Relaxed point defects in SiC (P63mc)

Each is one defect in a periodic cell, named by the atoms that it adds and removes. Nearby atoms may have rearranged, and its site needn't be the most stable one. Unless it was free, the lattice is the bulk crystal's, which may come from another functional.

Pd in place of one Si atom (C72PdSi71, charge -2, atomic moments summing to 1.3 μB), relaxed in r2SCAN:
144
Lattice="9.237 0 0 4.6185 7.9994 0 0 0 20.1366" pbc="T T T"
Si 3.069 0 0.011
Si 6.159 0 0.01
Si 7.69 2.669 -0.002
Si 3.082 5.326 -0.001
Si 6.147 5.326 0.004
Si 9.232 5.324 0.01
Si 4.615 7.995 0.003
C 1.691 2.759 1.796
C 7.547 2.763 1.799
C 4.622 7.825 1.811
C 6.158 0 1.895
C 4.619 2.664 1.887
C 6.16 5.335 1.89
C 9.235 5.335 1.893
C 12.314 5.336 1.888
C 7.696 7.998 1.895
Si 3.072 1.786 2.51
Si 6.174 1.788 2.51
Si 4.624 4.449 2.507
Si 7.692 4.435 2.504
Si 10.78 4.438 2.508
Si 6.145 7.112 2.509
Si 9.24 7.114 2.512
Si 12.332 7.118 2.513
Pd 9.24 1.785 2.554
C 3.083 1.777 4.411
C 6.166 1.778 4.412
C 4.624 4.449 4.407
C 7.708 4.446 4.41
C 10.777 4.448 4.41
C 6.166 7.116 4.413
C 9.242 7.114 4.41
C 12.318 7.116 4.413
C 9.243 1.774 4.691
Si 4.628 0.901 5.027
Si 3.082 3.558 5.026
Si 6.172 3.558 5.026
Si 4.627 6.234 5.028
Si 7.7 6.223 5.029
Si 10.79 6.225 5.029
Si 1.538 0.897 5.059
Si 7.717 0.899 5.057
Si 9.244 3.548 5.057
C 4.631 0.898 6.935
C 3.09 3.564 6.936
C 6.172 3.563 6.937
C 4.63 6.234 6.937
C 7.709 6.23 6.935
C 10.789 6.231 6.936
C 1.581 0.882 6.973
C 7.684 0.883 6.972
C 9.25 3.595 6.972
Si 9.247 1.783 7.521
Si 4.628 4.451 7.548
Si 9.246 7.117 7.546
Si 3.094 1.78 7.562
Si 6.164 1.78 7.561
Si 7.71 4.455 7.559
Si 10.784 4.457 7.561
Si 6.173 7.117 7.56
Si 12.319 7.117 7.561
C 9.245 1.783 9.439
C 4.626 4.449 9.448
C 9.245 7.116 9.444
C 3.091 1.787 9.456
C 6.161 1.786 9.456
C 7.701 4.451 9.454
C 10.789 4.451 9.455
C 6.166 7.11 9.454
C 12.324 7.11 9.456
Si 0.004 0.005 10.064
Si 3.083 0.003 10.067
Si 6.163 0.003 10.068
Si 1.543 2.668 10.064
Si 4.624 2.672 10.074
Si 7.704 2.668 10.064
Si 3.086 5.335 10.073
Si 6.161 5.334 10.073
Si 9.242 5.335 10.066
C 0.001 0.001 11.956
C 3.08 0 11.959
C 6.158 0 11.959
C 1.539 2.666 11.957
C 4.619 2.667 11.962
C 7.7 2.665 11.956
C 3.081 5.332 11.962
C 6.158 5.332 11.961
C 9.238 5.333 11.958
Si 1.536 0.887 12.582
Si 4.616 0.886 12.583
Si 7.697 0.887 12.581
Si 3.075 3.551 12.582
Si 6.158 3.552 12.581
Si 9.235 3.552 12.582
Si 4.617 6.222 12.581
Si 7.695 6.219 12.583
Si 10.774 6.219 12.583
C 1.534 0.884 14.466
C 4.613 0.882 14.467
C 7.692 0.884 14.466
C 3.071 3.549 14.462
C 6.155 3.549 14.462
C 9.232 3.55 14.466
C 4.613 6.22 14.462
C 7.693 6.217 14.467
C 10.77 6.218 14.467
Si 3.071 1.77 15.104
Si 6.149 1.77 15.103
Si 9.228 1.77 15.106
Si 4.61 4.437 15.089
Si 7.689 4.437 15.102
Si 10.768 4.438 15.103
Si 6.15 7.103 15.102
Si 9.228 7.103 15.107
Si 12.307 7.103 15.103
C 3.068 1.766 16.986
C 6.144 1.766 16.986
C 9.224 1.767 16.99
C 4.607 4.435 16.956
C 7.685 4.435 16.985
C 10.764 4.435 16.985
C 6.147 7.1 16.986
C 9.224 7.099 16.994
C 12.302 7.1 16.986
Si 1.531 0.88 17.629
Si 4.609 0.882 17.631
Si 7.686 0.88 17.629
Si 3.079 3.553 17.611
Si 6.139 3.552 17.611
Si 9.227 3.55 17.627
Si 4.608 6.205 17.612
Si 7.686 6.213 17.631
Si 10.769 6.213 17.63
C 1.536 0.884 19.497
C 4.611 0.882 19.51
C 7.688 0.884 19.498
C 3.083 3.556 19.469
C 6.139 3.555 19.469
C 9.231 3.555 19.494
C 4.61 6.207 19.473
C 7.69 6.216 19.51
C 10.769 6.217 19.509
Si 4.614 2.672 20.133
Si 10.775 2.668 20.133

Pd in place of one Si atom (C72PdSi71, atomic moments summing to 1.3 μB), relaxed in r2SCAN:
144
Lattice="9.237 0 0 4.6185 7.9994 0 0 0 20.1366" pbc="T T T"
Si 6.162 0 -0.001
C 1.66 2.742 1.804
C 7.576 2.776 1.823
C 4.649 7.832 1.824
C 6.165 0.003 1.893
C 4.618 2.674 1.878
C 3.084 5.328 1.88
C 6.158 5.332 1.887
C 9.234 5.341 1.889
C 7.702 7.992 1.889
Si 3.093 1.756 2.526
Si 6.156 1.774 2.529
Pd 9.245 1.786 2.519
Si 4.628 4.452 2.518
Si 7.692 4.47 2.523
Si 10.768 4.47 2.525
Si 6.173 7.093 2.521
Si 9.245 7.116 2.519
Si 12.316 7.107 2.527
C 3.076 1.776 4.409
C 6.161 1.779 4.412
C 4.62 4.446 4.406
C 10.773 4.444 4.409
C 7.7 4.452 4.411
C 6.164 7.111 4.411
C 9.241 7.115 4.409
C 12.318 7.113 4.412
C 9.232 1.777 4.612
Si 4.623 0.895 5.043
Si 3.082 3.559 5.039
Si 6.165 3.562 5.041
Si 4.626 6.227 5.042
Si 7.702 6.227 5.046
Si 10.783 6.226 5.043
Si 1.55 0.88 5.068
Si 7.689 0.885 5.073
Si 9.234 3.573 5.067
C 4.628 0.899 6.936
C 3.087 3.563 6.934
C 6.168 3.564 6.936
C 4.628 6.231 6.936
C 7.707 6.231 6.938
C 10.786 6.23 6.936
C 1.56 0.891 6.962
C 7.695 0.891 6.963
C 9.246 3.578 6.962
Si 3.089 1.784 7.568
Si 6.16 1.785 7.569
Si 9.244 1.785 7.561
Si 4.625 4.45 7.559
Si 7.702 4.454 7.569
Si 10.785 4.454 7.568
Si 6.167 7.114 7.569
Si 9.244 7.117 7.561
Si 12.321 7.113 7.569
C 4.623 4.448 9.447
C 9.243 7.116 9.447
C 3.086 1.784 9.452
C 6.16 1.784 9.453
C 9.242 1.782 9.451
C 10.784 4.45 9.453
C 7.7 4.45 9.454
C 6.163 7.113 9.453
C 12.321 7.112 9.453
Si 0.002 0.002 10.074
Si 3.082 0.002 10.073
Si 6.16 0.003 10.074
Si 1.542 2.668 10.074
Si 4.621 2.67 10.077
Si 7.7 2.669 10.074
Si 3.083 5.335 10.076
Si 6.159 5.335 10.077
Si 9.24 5.336 10.074
C 0 0 11.96
C 3.079 0 11.96
C 6.158 0 11.96
C 1.539 2.666 11.96
C 4.618 2.667 11.962
C 7.698 2.666 11.96
C 3.079 5.332 11.961
C 6.157 5.332 11.962
C 9.237 5.333 11.96
Si 1.537 0.886 12.582
Si 4.616 0.886 12.583
Si 7.695 0.886 12.582
Si 3.075 3.552 12.583
Si 6.156 3.552 12.583
Si 9.234 3.553 12.583
Si 4.615 6.22 12.582
Si 7.695 6.219 12.582
Si 10.774 6.22 12.583
C 1.535 0.884 14.468
C 4.614 0.883 14.469
C 7.693 0.884 14.468
C 3.073 3.55 14.467
C 6.155 3.549 14.466
C 9.233 3.55 14.469
C 4.614 6.219 14.465
C 7.693 6.217 14.467
C 10.772 6.218 14.468
Si 3.073 1.77 15.097
Si 6.151 1.77 15.097
Si 9.23 1.77 15.098
Si 4.612 4.437 15.087
Si 7.69 4.438 15.096
Si 10.769 4.439 15.096
Si 6.151 7.103 15.095
Si 9.23 7.103 15.099
Si 12.309 7.104 15.097
C 3.071 1.766 16.988
C 6.148 1.766 16.989
C 9.229 1.768 16.991
C 4.608 4.434 16.971
C 7.687 4.436 16.987
C 10.767 4.436 16.988
C 6.149 7.1 16.986
C 9.227 7.101 16.993
C 12.306 7.101 16.989
Si 1.535 0.878 17.609
Si 4.613 0.881 17.617
Si 7.691 0.882 17.615
Si 3.077 3.551 17.598
Si 6.146 3.551 17.6
Si 9.229 3.552 17.608
Si 4.612 6.209 17.601
Si 7.689 6.214 17.617
Si 10.77 6.216 17.617
C 1.539 0.881 19.496
C 4.616 0.882 19.508
C 7.697 0.885 19.504
C 3.085 3.556 19.478
C 6.142 3.557 19.48
C 9.233 3.557 19.494
C 4.614 6.203 19.481
C 7.692 6.216 19.507
C 10.772 6.219 19.507
Si 1.543 2.667 20.087
Si 4.618 2.666 20.118
Si 7.691 2.674 20.106
Si 3.079 5.33 20.121
Si 6.154 5.328 20.132
Si 9.235 5.332 20.134
Si 4.623 7.985 20.11
Si 7.696 7.996 20.134

Pd in place of one Si atom (C72PdSi71, charge +2), relaxed in r2SCAN:
144
Lattice="9.237 0 0 4.6185 7.9994 0 0 0 20.1366" pbc="T T T"
C 1.664 2.738 1.837
C 7.58 2.722 1.839
C 4.609 7.877 1.838
C 4.62 2.679 1.878
C 3.089 5.332 1.879
C 6.149 5.331 1.883
C 9.231 5.332 1.89
C 7.694 7.994 1.889
C 10.762 7.991 1.889
Si 6.127 1.74 2.548
Pd 9.255 1.793 2.521
Si 4.624 4.451 2.533
Si 7.693 4.485 2.537
Si 10.767 4.499 2.549
Si 6.189 7.091 2.537
Si 9.231 7.108 2.529
Si 12.269 7.106 2.545
Si 3.119 1.742 2.551
C 3.087 1.781 4.417
C 6.157 1.781 4.416
C 4.62 4.449 4.408
C 7.696 4.451 4.411
C 10.781 4.454 4.416
C 6.16 7.111 4.41
C 9.238 7.115 4.412
C 12.315 7.114 4.413
C 9.241 1.784 4.548
Si 1.585 0.869 5.074
Si 4.625 0.89 5.068
Si 7.664 0.874 5.075
Si 3.088 3.565 5.057
Si 6.159 3.564 5.058
Si 9.24 3.613 5.073
Si 4.623 6.226 5.058
Si 7.705 6.231 5.063
Si 10.777 6.233 5.067
C 4.628 0.899 6.944
C 3.088 3.566 6.937
C 6.166 3.566 6.937
C 4.627 6.232 6.937
C 7.707 6.233 6.94
C 10.785 6.233 6.943
C 1.549 0.899 6.953
C 7.707 0.9 6.953
C 9.245 3.567 6.953
Si 3.091 1.791 7.579
Si 6.159 1.791 7.579
Si 9.243 1.786 7.583
Si 4.624 4.452 7.574
Si 7.695 4.456 7.579
Si 10.79 4.456 7.579
Si 6.163 7.11 7.579
Si 9.243 7.119 7.581
Si 12.324 7.111 7.579
C 4.622 4.45 9.45
C 3.082 1.783 9.453
C 6.162 1.784 9.453
C 9.241 1.784 9.455
C 7.701 4.45 9.453
C 10.78 4.45 9.453
C 6.162 7.117 9.452
C 9.24 7.117 9.454
C 12.32 7.117 9.452
Si 0.001 0.003 10.083
Si 3.08 0.003 10.083
Si 6.159 0.003 10.082
Si 1.541 2.67 10.084
Si 4.619 2.671 10.082
Si 7.698 2.67 10.083
Si 3.081 5.336 10.081
Si 6.158 5.336 10.082
Si 9.238 5.337 10.082
C 3.077 0.001 11.963
C 6.156 0.001 11.963
C 9.235 0.001 11.963
C 4.616 2.667 11.963
C 7.695 2.667 11.964
C 10.775 2.667 11.964
C 6.156 5.334 11.963
C 9.235 5.334 11.963
C 12.314 5.334 11.962
Si 1.535 0.887 12.585
Si 4.613 0.886 12.585
Si 7.693 0.887 12.584
Si 3.074 3.554 12.584
Si 6.153 3.554 12.584
Si 9.232 3.554 12.584
Si 4.614 6.22 12.584
Si 7.693 6.22 12.584
Si 10.771 6.22 12.584
C 1.532 0.885 14.472
C 4.611 0.884 14.473
C 7.689 0.884 14.472
C 3.071 3.551 14.473
C 6.151 3.55 14.473
C 9.229 3.551 14.472
C 4.611 6.218 14.473
C 7.69 6.217 14.472
C 10.768 6.218 14.472
Si 3.069 1.77 15.092
Si 6.147 1.77 15.092
Si 9.226 1.771 15.091
Si 4.609 4.438 15.088
Si 7.688 4.438 15.092
Si 10.766 4.438 15.091
Si 6.149 7.104 15.091
Si 9.227 7.103 15.095
Si 12.305 7.103 15.091
C 3.067 1.768 16.993
C 6.143 1.768 16.993
C 9.223 1.768 16.993
C 4.606 4.436 16.995
C 7.684 4.436 16.993
C 10.764 4.436 16.992
C 6.146 7.1 16.993
C 9.223 7.101 16.996
C 12.302 7.099 16.993
Si 1.531 0.88 17.593
Si 4.608 0.881 17.606
Si 7.683 0.879 17.592
Si 3.069 3.548 17.591
Si 6.15 3.548 17.593
Si 9.227 3.55 17.593
Si 4.609 6.217 17.593
Si 7.688 6.215 17.607
Si 10.764 6.215 17.605
C 1.534 0.882 19.5
C 4.609 0.882 19.509
C 7.683 0.88 19.497
C 3.081 3.557 19.496
C 6.142 3.557 19.501
C 9.228 3.553 19.501
C 4.612 6.207 19.502
C 7.69 6.216 19.509
C 10.767 6.216 19.508
Si 9.227 0.001 20.072
Si 4.614 2.658 20.114
Si 7.691 2.658 20.072
Si 10.774 2.665 20.068
Si 6.157 5.333 20.125
Si 9.231 5.333 20.125
Si 12.305 5.334 20.117
Si 7.694 7.994 20.124
Si 10.765 7.993 20.124

Pd in place of one Si atom (C72PdSi71, charge -4, atomic moments summing to 0.9 μB), relaxed in r2SCAN:
144
Lattice="9.237 0 0 4.6185 7.9994 0 0 0 20.1366" pbc="T T T"
Si 1.537 2.659 0.004
Si 4.615 2.666 0.003
Si 7.697 2.665 0.024
Si 3.083 5.318 0.007
Si 6.145 5.317 0.02
Si 9.233 5.319 0.016
Si 4.622 7.985 0.027
Si 7.689 7.991 0.016
Si 10.783 7.996 0.017
C 1.693 2.76 1.789
C 7.543 2.797 1.811
C 4.65 7.791 1.814
C 6.169 0.004 1.9
C 4.616 2.659 1.892
C 6.168 5.335 1.904
C 9.235 5.343 1.893
C 12.308 5.332 1.895
C 7.703 7.991 1.895
Si 3.056 1.781 2.502
Si 6.187 1.804 2.506
Pd 9.236 1.777 2.533
Si 7.699 4.428 2.508
Si 10.768 4.425 2.501
Si 4.628 4.453 2.503
Si 6.139 7.116 2.509
Si 9.247 7.118 2.508
Si 12.356 7.119 2.506
C 3.079 1.781 4.408
C 6.162 1.784 4.412
C 4.622 4.452 4.407
C 7.702 4.46 4.416
C 10.776 4.451 4.408
C 6.168 7.114 4.417
C 9.243 7.12 4.41
C 12.319 7.118 4.414
C 9.232 1.781 4.685
Si 1.526 0.901 5.036
Si 4.626 0.909 5.024
Si 7.716 0.905 5.049
Si 9.236 3.548 5.034
Si 3.08 3.563 5.023
Si 6.172 3.566 5.025
Si 4.628 6.24 5.026
Si 7.698 6.23 5.032
Si 10.791 6.229 5.025
C 4.63 0.909 6.934
C 3.089 3.575 6.936
C 6.171 3.574 6.937
C 4.63 6.245 6.937
C 7.711 6.243 6.939
C 10.788 6.242 6.935
C 1.58 0.895 6.965
C 7.682 0.894 6.968
C 9.25 3.608 6.965
Si 9.246 1.796 7.517
Si 3.09 1.79 7.562
Si 6.164 1.791 7.563
Si 4.629 4.463 7.552
Si 7.711 4.466 7.561
Si 10.781 4.467 7.562
Si 6.172 7.131 7.561
Si 9.247 7.129 7.55
Si 12.319 7.129 7.563
C 9.242 1.793 9.435
C 4.625 4.459 9.449
C 9.243 7.126 9.445
C 3.088 1.796 9.455
C 6.16 1.797 9.456
C 7.699 4.462 9.453
C 10.788 4.461 9.455
C 6.163 7.122 9.453
C 12.323 7.121 9.456
Si 3.081 0.011 10.072
Si 6.161 0.011 10.07
Si 9.243 0.016 10.064
Si 4.621 2.678 10.076
Si 7.706 2.678 10.064
Si 10.776 2.676 10.067
Si 6.162 5.345 10.074
Si 9.239 5.342 10.071
Si 12.32 5.343 10.076
C 3.08 0.005 11.96
C 6.158 0.003 11.957
C 9.236 0.005 11.955
C 4.617 2.671 11.96
C 7.698 2.669 11.955
C 10.776 2.67 11.957
C 6.156 5.336 11.961
C 9.238 5.337 11.96
C 12.316 5.336 11.961
Si 1.537 0.889 12.576
Si 4.619 0.889 12.58
Si 7.692 0.886 12.58
Si 3.076 3.555 12.58
Si 6.154 3.55 12.579
Si 9.236 3.553 12.575
Si 4.612 6.221 12.58
Si 7.696 6.221 12.576
Si 10.776 6.222 12.581
C 1.533 0.876 14.465
C 4.613 0.876 14.467
C 7.694 0.878 14.466
C 3.07 3.542 14.464
C 6.157 3.543 14.46
C 9.231 3.542 14.464
C 4.615 6.214 14.462
C 7.692 6.21 14.464
C 10.769 6.21 14.468
Si 3.07 1.76 15.099
Si 6.152 1.763 15.096
Si 9.228 1.762 15.104
Si 4.613 4.43 15.081
Si 7.688 4.429 15.1
Si 10.767 4.429 15.099
Si 6.149 7.094 15.101
Si 9.227 7.094 15.103
Si 12.309 7.097 15.097
C 3.069 1.753 16.986
C 6.145 1.752 16.984
C 9.226 1.754 16.992
C 4.606 4.421 16.952
C 7.684 4.421 16.985
C 10.765 4.422 16.985
C 6.146 7.086 16.986
C 9.224 7.086 16.995
C 12.302 7.087 16.984
Si 1.533 0.866 17.633
Si 4.611 0.87 17.633
Si 7.688 0.868 17.635
Si 3.08 3.541 17.614
Si 6.138 3.538 17.614
Si 9.227 3.539 17.631
Si 4.607 6.19 17.615
Si 7.685 6.2 17.634
Si 10.77 6.201 17.634
C 1.539 0.873 19.496
C 4.613 0.874 19.511
C 7.694 0.877 19.503
C 3.083 3.547 19.47
C 6.14 3.544 19.471
C 9.231 3.55 19.494
C 4.609 6.196 19.471
C 7.688 6.207 19.512
C 10.771 6.21 19.512

Pd in place of one Si atom (C72PdSi71, charge -3, atomic moments summing to 0.6 μB), relaxed in r2SCAN:
144
Lattice="9.237 0 0 4.6185 7.9994 0 0 0 20.1366" pbc="T T T"
Si 6.168 0.002 0.016
Si 1.54 2.664 0.003
Si 4.618 2.673 0.008
Si 7.702 2.672 0.028
Si 3.088 5.324 0.011
Si 6.149 5.323 0.025
Si 9.237 5.328 0.014
Si 4.628 7.994 0.033
Si 7.695 7.997 0.014
C 1.692 2.761 1.788
C 7.543 2.802 1.814
C 4.653 7.791 1.819
C 6.171 0.006 1.896
C 4.618 2.659 1.895
C 6.171 5.339 1.908
C 9.238 5.346 1.888
C 12.308 5.335 1.898
C 7.707 7.994 1.89
Si 3.056 1.782 2.499
Si 6.189 1.804 2.506
Pd 9.234 1.779 2.532
Si 7.702 4.431 2.508
Si 10.768 4.426 2.499
Si 4.628 4.454 2.502
Si 6.144 7.119 2.509
Si 9.249 7.119 2.507
Si 12.357 7.121 2.507
C 3.077 1.78 4.407
C 6.157 1.785 4.414
C 4.618 4.447 4.406
C 10.776 4.446 4.407
C 7.697 4.455 4.417
C 6.164 7.107 4.418
C 9.241 7.115 4.41
C 12.318 7.108 4.415
C 9.226 1.772 4.686
Si 1.523 0.895 5.025
Si 4.622 0.903 5.02
Si 7.708 0.897 5.04
Si 9.233 3.543 5.023
Si 3.077 3.559 5.02
Si 6.166 3.564 5.024
Si 4.626 6.231 5.025
Si 7.696 6.224 5.027
Si 10.787 6.223 5.021
C 4.626 0.9 6.934
C 3.084 3.564 6.937
C 6.168 3.566 6.94
C 4.627 6.235 6.941
C 7.706 6.233 6.939
C 10.784 6.233 6.935
C 1.576 0.884 6.959
C 7.676 0.883 6.964
C 9.245 3.6 6.958
Si 9.243 1.787 7.499
Si 4.623 4.453 7.543
Si 9.242 7.119 7.542
Si 3.086 1.779 7.553
Si 6.159 1.78 7.554
Si 7.711 4.458 7.552
Si 10.775 4.458 7.552
Si 6.171 7.123 7.552
Si 12.314 7.119 7.554
C 9.241 1.784 9.426
C 4.621 4.45 9.446
C 9.241 7.117 9.445
C 3.086 1.788 9.453
C 6.156 1.788 9.454
C 7.696 4.451 9.452
C 10.785 4.451 9.453
C 6.161 7.111 9.453
C 12.32 7.11 9.454
Si 3.079 0.005 10.062
Si 6.161 0.005 10.064
Si 9.237 0.007 10.059
Si 4.62 2.673 10.07
Si 7.701 2.667 10.058
Si 10.775 2.668 10.057
Si 3.083 5.335 10.071
Si 6.155 5.334 10.071
Si 9.238 5.335 10.061
C 3.078 -0.001 11.957
C 6.157 -0.001 11.958
C 9.236 0.002 11.952
C 4.618 2.667 11.961
C 7.698 2.666 11.952
C 10.774 2.666 11.952
C 3.079 5.332 11.961
C 6.156 5.332 11.961
C 9.236 5.333 11.956
Si 1.534 0.887 12.581
Si 4.615 0.885 12.585
Si 7.697 0.888 12.579
Si 9.233 3.55 12.582
Si 3.072 3.55 12.582
Si 6.16 3.552 12.581
Si 4.617 6.223 12.58
Si 7.693 6.218 12.585
Si 10.772 6.218 12.585
C 1.535 0.883 14.465
C 4.615 0.881 14.467
C 7.694 0.883 14.464
C 3.073 3.548 14.462
C 6.157 3.548 14.462
C 9.233 3.549 14.466
C 4.614 6.22 14.461
C 7.694 6.216 14.468
C 10.771 6.216 14.468
Si 3.073 1.769 15.108
Si 6.152 1.768 15.109
Si 9.23 1.769 15.11
Si 4.612 4.436 15.094
Si 7.692 4.436 15.108
Si 10.771 4.436 15.108
Si 6.152 7.103 15.107
Si 9.231 7.102 15.113
Si 12.309 7.102 15.11
C 3.072 1.765 16.987
C 6.15 1.764 16.989
C 9.229 1.766 16.992
C 4.611 4.432 16.956
C 7.686 4.432 16.987
C 10.769 4.433 16.988
C 6.148 7.096 16.987
C 9.227 7.097 16.997
C 12.307 7.099 16.989
Si 1.535 0.876 17.637
Si 4.614 0.882 17.638
Si 7.693 0.879 17.644
Si 6.141 3.548 17.625
Si 9.23 3.549 17.636
Si 3.085 3.551 17.621
Si 4.611 6.201 17.625
Si 7.688 6.21 17.639
Si 10.774 6.212 17.639
C 1.543 0.879 19.497
C 4.619 0.884 19.511
C 7.699 0.884 19.508
C 3.086 3.553 19.472
C 6.146 3.551 19.478
C 9.235 3.559 19.495
C 4.614 6.206 19.478
C 7.69 6.213 19.512
C 10.778 6.217 19.511

Pd in place of one Si atom (C72PdSi71, charge -1, atomic moments summing to 1.9 μB), relaxed in r2SCAN:
144
Lattice="9.237 0 0 4.6185 7.9994 0 0 0 20.1366" pbc="T T T"
Si 6.15 5.327 0.001
Si 9.233 5.325 0.007
Si 7.691 7.997 0.007
Si 10.774 7.996 0.007
C 1.699 2.759 1.815
C 7.543 2.758 1.818
C 4.62 7.82 1.819
C 4.621 2.665 1.885
C 3.08 5.335 1.885
C 6.158 5.333 1.887
C 9.235 5.332 1.893
C 7.697 7.997 1.893
C 10.772 7.996 1.894
Si 3.088 1.779 2.514
Si 6.158 1.779 2.514
Pd 9.242 1.781 2.53
Si 4.624 4.448 2.509
Si 7.689 4.447 2.508
Si 10.783 4.452 2.513
Si 6.156 7.104 2.508
Si 9.237 7.11 2.513
Si 12.319 7.11 2.513
C 3.085 1.779 4.409
C 6.164 1.779 4.409
C 4.624 4.449 4.406
C 7.704 4.449 4.407
C 10.779 4.451 4.408
C 6.164 7.116 4.407
C 9.242 7.115 4.407
C 12.319 7.117 4.409
C 9.244 1.783 4.623
Si 4.627 0.898 5.034
Si 3.084 3.561 5.03
Si 6.169 3.561 5.03
Si 4.626 6.233 5.031
Si 7.701 6.227 5.032
Si 10.787 6.228 5.034
Si 1.553 0.892 5.056
Si 7.702 0.894 5.055
Si 9.245 3.57 5.056
C 4.631 0.899 6.935
C 3.09 3.566 6.933
C 6.171 3.565 6.934
C 4.63 6.233 6.934
C 7.708 6.233 6.933
C 10.79 6.233 6.935
C 1.567 0.891 6.962
C 7.696 0.892 6.961
C 9.249 3.583 6.963
Si 9.247 1.786 7.549
Si 3.092 1.785 7.561
Si 6.164 1.785 7.561
Si 4.628 4.452 7.553
Si 7.706 4.456 7.561
Si 10.787 4.457 7.561
Si 6.169 7.117 7.562
Si 9.246 7.118 7.552
Si 12.323 7.117 7.562
C 9.244 1.783 9.448
C 4.626 4.45 9.447
C 9.244 7.116 9.445
C 3.088 1.785 9.452
C 6.163 1.785 9.452
C 7.702 4.451 9.451
C 10.786 4.451 9.451
C 6.165 7.113 9.452
C 12.323 7.113 9.453
Si 0.004 0.004 10.07
Si 3.083 0.003 10.071
Si 6.162 0.003 10.07
Si 1.543 2.67 10.07
Si 4.623 2.671 10.073
Si 7.702 2.67 10.07
Si 3.084 5.335 10.074
Si 6.161 5.335 10.074
Si 9.241 5.336 10.071
C 0.001 0 11.959
C 3.079 0 11.96
C 6.159 0 11.96
C 1.54 2.666 11.96
C 4.619 2.667 11.961
C 7.699 2.666 11.959
C 3.08 5.333 11.962
C 6.158 5.333 11.962
C 9.238 5.333 11.96
Si 1.536 0.886 12.584
Si 4.616 0.886 12.583
Si 7.696 0.886 12.584
Si 3.076 3.552 12.583
Si 6.157 3.552 12.583
Si 9.235 3.552 12.583
Si 4.616 6.22 12.584
Si 7.695 6.219 12.584
Si 10.774 6.219 12.584
C 1.534 0.884 14.469
C 4.613 0.883 14.468
C 7.693 0.884 14.469
C 3.072 3.549 14.465
C 6.155 3.549 14.465
C 9.232 3.55 14.469
C 4.613 6.219 14.466
C 7.692 6.217 14.469
C 10.771 6.217 14.468
Si 3.072 1.769 15.101
Si 6.149 1.77 15.101
Si 9.229 1.77 15.104
Si 4.611 4.437 15.091
Si 7.69 4.437 15.102
Si 10.768 4.437 15.102
Si 6.151 7.103 15.103
Si 9.229 7.103 15.104
Si 12.307 7.103 15.102
C 3.068 1.766 16.988
C 6.146 1.766 16.988
C 9.225 1.767 16.993
C 4.607 4.433 16.967
C 7.687 4.434 16.989
C 10.764 4.434 16.989
C 6.148 7.101 16.99
C 9.226 7.1 16.994
C 12.303 7.1 16.989
Si 1.532 0.881 17.625
Si 4.61 0.881 17.625
Si 7.687 0.88 17.624
Si 9.229 3.548 17.624
Si 3.076 3.551 17.608
Si 6.143 3.551 17.608
Si 4.61 6.206 17.609
Si 7.688 6.213 17.626
Si 10.769 6.213 17.625
C 1.533 0.882 19.503
C 4.611 0.881 19.508
C 7.689 0.881 19.502
C 9.23 3.549 19.502
C 3.084 3.556 19.476
C 6.14 3.556 19.477
C 4.612 6.202 19.477
C 7.691 6.215 19.509
C 10.769 6.215 19.509
Si 1.547 2.669 20.123
Si 4.615 2.667 20.132
Si 7.682 2.668 20.125
Si 3.079 5.327 20.133
Si 4.614 7.982 20.125
